Relaxed crystal structures

Ti5IrO12 (I41md), relaxed in r2SCAN+U:
{"group": "I4_1md", "cell": {"a": 6.504, "c": 17.922}, "sites": [["Ir", "4a", 0, 0, 0.0005], ["Ti", "4a", 0, 0, 0.1672], ["Ti", "4a", 0, 0, 0.3325], ["Ti", "4a", 0, 0, 0.4987], ["Ti", "4a", 0, 0, 0.6647], ["Ti", "4a", 0, 0, 0.8355], ["O", "8b", 0, 0.3033, 0], ["O", "8b", 0, 0.3007, 0.1647], ["O", "8b", 0, 0.3007, 0.3359], ["O", "8b", 0, 0.3052, 0.5008], ["O", "8b", 0, 0.3042, 0.6678], ["O", "8b", 0, 0.3047, 0.8334]]}

Ti5IrO12 (Cmmm), relaxed in r2SCAN+U:
{"group": "Cmmm", "cell": {"a": 6.509, "b": 6.481, "c": 17.956}, "sites": [["Ir", "4k", 0, 0, 0.0851], ["Ti", "4k", 0, 0, 0.2516], ["Ti", "4k", 0, 0, 0.4172], ["Ti", "2b", 0.5, 0, 0], ["Ti", "2c", 0.5, 0, 0.5], ["Ti", "4l", 0, 0.5, 0.1699], ["Ti", "4l", 0, 0.5, 0.3349], ["O", "8n", 0, 0.3064, 0.0839], ["O", "8n", 0, 0.3051, 0.2517], ["O", "8n", 0, 0.3049, 0.4173], ["O", "4g", 0.1905, 0, 0], ["O", "4h", 0.1954, 0, 0.5], ["O", "8o", 0.199, 0, 0.1707], ["O", "8o", 0.1953, 0, 0.3348]]}

HfTi4O10 (P-421m), relaxed in r2SCAN+U:
{"group": "P-42_1m", "cell": {"a": 4.649, "c": 15.095}, "sites": [["Hf", "2c", 0, 0.5, 0.0531], ["Ti", "2c", 0, 0.5, 0.2564], ["Ti", "2c", 0, 0.5, 0.4514], ["Ti", "2c", 0, 0.5, 0.6466], ["Ti", "2c", 0, 0.5, 0.8417], ["O", "4e", 0.3101, 0.8101, 0.0571], ["O", "4e", 0.3053, 0.8053, 0.2557], ["O", "4e", 0.3054, 0.8054, 0.451], ["O", "4e", 0.3055, 0.8055, 0.6462], ["O", "4e", 0.3006, 0.8006, 0.8399]]}

Ti3Nb2O10 (P42/mnm), relaxed in r2SCAN+U:
{"group": "P4_2/mnm", "cell": {"a": 4.688, "c": 15.265}, "sites": [["Ti", "2a", 0, 0, 0], ["Ti", "4e", 0, 0, 0.1984], ["Nb", "4e", 0, 0, 0.3959], ["O", "4f", 0.3029, 0.3029, 0], ["O", "8j", 0.2989, 0.2989, 0.1959], ["O", "8j", 0.3001, 0.3001, 0.4059]]}

HfTi2O6 (Pbcn), relaxed in r2SCAN+U:
{"group": "Pbcn", "cell": {"a": 14.225, "b": 5.341, "c": 4.988}, "sites": [["Hf", "4c", 0, 0.2276, 0.25], ["Ti", "8d", 0.3315, 0.1829, 0.311], ["O", "8d", 0.0872, 0.4247, 0.5183], ["O", "8d", 0.4199, 0.4117, 0.4333], ["O", "8d", 0.761, 0.3749, 0.3563]]}

PtTi4O10 (P42/mnm), relaxed in r2SCAN+U:
{"group": "P4_2/mnm", "cell": {"a": 4.596, "c": 14.996}, "sites": [["Pt", "2a", 0, 0, 0], ["Ti", "4e", 0, 0, 0.2012], ["Ti", "4e", 0, 0, 0.3991], ["O", "4f", 0.3075, 0.3075, 0], ["O", "8j", 0.3057, 0.3057, 0.2002], ["O", "8j", 0.3032, 0.3032, 0.3968]]}
